Relaxed structures: R-3m KBiS2(10-14) on F-43m InP(110)

2 cells of KBiS2(10-14) on 3 of InP(110), with [1-210] along [1-10]; the film is strained by +1.3% and +0.9% in the plane and −0.1% along its normal. The learned potential PET-MAD placed the film on the substrate, for up to three pairs of terminations. DFT then relaxed up to 6 Å on each side of the interface, with the rest of the substrate held and the rest of the film rigid, and the same atoms of each slab alone.

The interface (14 Bi, 33 In, 14 K, 33 P and 28 S atoms), relaxed in r2SCAN+rVV10:
122
Lattice="4.162 0 0 0 17.658 0 0 0 56" pbc="T T F"
P 2.079 4.235 7.074
P 2.079 10.121 7.074
P 2.079 16.007 7.074
In 4.16 5.468 7.735
In 4.16 11.354 7.735
In 4.16 17.24 7.735
In 2.084 2.93 9.294
In 2.084 8.816 9.294
In 2.084 14.702 9.294
P 0.002 1.466 9.394
P 0.002 7.352 9.394
P 0.002 13.238 9.394
P 2.082 4.383 11.428
P 2.082 10.269 11.428
P 2.082 16.155 11.428
In 0.002 5.865 11.488
In 0.002 11.752 11.488
In 0.002 17.637 11.488
P 0 1.472 13.534
In 2.081 2.943 13.534
P 0 7.357 13.534
In 2.081 8.829 13.534
P 0 13.243 13.534
In 2.081 14.715 13.534
In 0 0 15.615
P 2.081 4.415 15.615
In 0 5.886 15.615
P 2.081 10.3 15.615
In 0 11.772 15.615
P 2.081 16.186 15.615
P 0 1.472 17.696
In 2.081 2.943 17.696
P 0 7.357 17.696
In 2.081 8.829 17.696
P 0 13.243 17.696
In 2.081 14.715 17.696
In 0 0 19.777
P 2.081 4.415 19.777
In 0 5.886 19.777
P 2.081 10.3 19.777
In 0 11.772 19.777
P 2.081 16.186 19.777
P 0 1.472 21.858
In 2.081 2.943 21.858
P 0 7.357 21.858
In 2.081 8.829 21.858
P 0 13.243 21.858
In 2.081 14.715 21.858
P 2.079 4.413 23.875
In 4.16 5.818 23.857
P 2.078 10.386 23.901
In 4.158 11.859 24.019
P 2.079 16.13 24.019
In 4.16 17.646 23.956
In 2.081 8.671 25.745
P 4.159 1.61 25.922
P 0 7.296 25.887
In 2.079 3.061 26.019
In 2.069 14.762 26.22
P 4.151 13.22 26.27
P 2.068 9.929 27.927
In 4.137 0.185 27.98
In 0.01 5.813 27.953
In 4.149 11.319 28.03
P 2.093 4.423 28.104
P 2.057 16.38 28.218
S 4.151 7.102 30.248
S 4.116 1.44 30.313
Bi 2.063 8.983 30.462
S 4.148 11.053 30.638
K 2.056 13.313 30.584
Bi 2.053 17.205 30.929
K 1.955 3.875 31.002
S 4.129 15.378 31.189
K 4.135 2.152 33.826
S 2.058 8.534 33.789
K 4.135 11.094 33.777
S 2.053 17.446 33.761
Bi 4.13 15.441 33.89
Bi 4.102 6.715 33.987
S 2.051 13.505 33.992
S 2.065 4.642 34.052
S 4.129 6.634 36.705
S 4.129 15.463 36.705
K 2.048 0.248 36.843
Bi 2.047 4.666 36.841
K 2.048 9.077 36.843
Bi 2.047 13.495 36.841
S 4.129 2.696 36.98
S 4.129 11.525 36.98
S 2.048 4.688 39.691
S 2.048 13.517 39.691
Bi 4.128 2.72 39.827
K 4.129 7.132 39.829
Bi 4.128 11.55 39.827
K 4.129 15.961 39.829
S 2.048 0.751 39.966
S 2.048 9.58 39.966
S 4.129 2.743 42.677
S 4.129 11.572 42.677
Bi 2.047 0.775 42.812
K 2.048 5.187 42.814
Bi 2.047 9.604 42.812
K 2.048 14.016 42.814
S 4.129 7.634 42.952
S 4.129 16.463 42.952
S 2.052 0.805 45.715
S 2.052 9.634 45.715
K 4.134 3.218 45.794
K 4.134 12.047 45.794
Bi 4.131 7.751 45.931
Bi 4.131 16.58 45.931
S 2.053 5.671 46.034
S 2.053 14.5 46.034
Bi 2.051 5.585 48.639
S 4.129 7.721 48.6
Bi 2.051 14.414 48.639
S 4.129 16.55 48.6
S 4.13 3.788 48.83
S 4.13 12.617 48.83
K 2.053 1.307 48.935
K 2.053 10.136 48.935

The strained slab of R-3m KBiS2(10-14) alone (14 Bi, 14 K and 28 S atoms), relaxed in r2SCAN+rVV10:
56
Lattice="4.162 0 0 0 17.658 0 0 0 32" pbc="T T F"
K 2.056 4.132 6.91
K 2.061 12.96 6.909
S 4.132 1.636 7.011
S 4.131 10.463 7.012
S 4.141 6.545 7.241
Bi 2.002 8.657 7.21
S 4.147 15.373 7.24
Bi 1.986 17.486 7.21
S 2.038 8.577 9.815
S 2.036 17.406 9.814
Bi 4.123 6.502 9.921
Bi 4.125 15.331 9.921
K 4.12 2.197 10.041
K 4.122 11.026 10.041
S 2.042 4.623 10.113
S 2.042 13.451 10.113
S 4.123 6.622 12.881
S 4.123 15.451 12.881
K 2.042 0.237 13.019
Bi 2.041 4.654 13.017
K 2.042 9.066 13.019
Bi 2.041 13.483 13.017
S 4.123 2.684 13.156
S 4.123 11.514 13.156
S 2.042 4.677 15.867
S 2.042 13.506 15.867
Bi 4.122 2.709 16.003
K 4.123 7.121 16.005
Bi 4.122 11.538 16.003
K 4.123 15.95 16.005
S 2.042 0.739 16.142
S 2.042 9.568 16.142
S 4.123 2.732 18.853
S 4.123 11.561 18.853
Bi 2.041 0.764 18.988
K 2.042 5.176 18.99
Bi 2.041 9.593 18.988
K 2.042 14.005 18.99
S 4.123 7.623 19.128
S 4.123 16.452 19.128
S 2.046 0.794 21.891
S 2.046 9.623 21.891
K 4.128 3.207 21.97
K 4.128 12.036 21.97
Bi 4.125 7.74 22.107
Bi 4.125 16.569 22.107
S 2.047 5.66 22.21
S 2.047 14.489 22.21
Bi 2.045 5.574 24.815
S 4.123 7.71 24.776
Bi 2.045 14.403 24.815
S 4.123 16.539 24.776
S 4.124 3.776 25.006
S 4.124 12.605 25.006
K 2.047 1.295 25.111
K 2.047 10.124 25.111
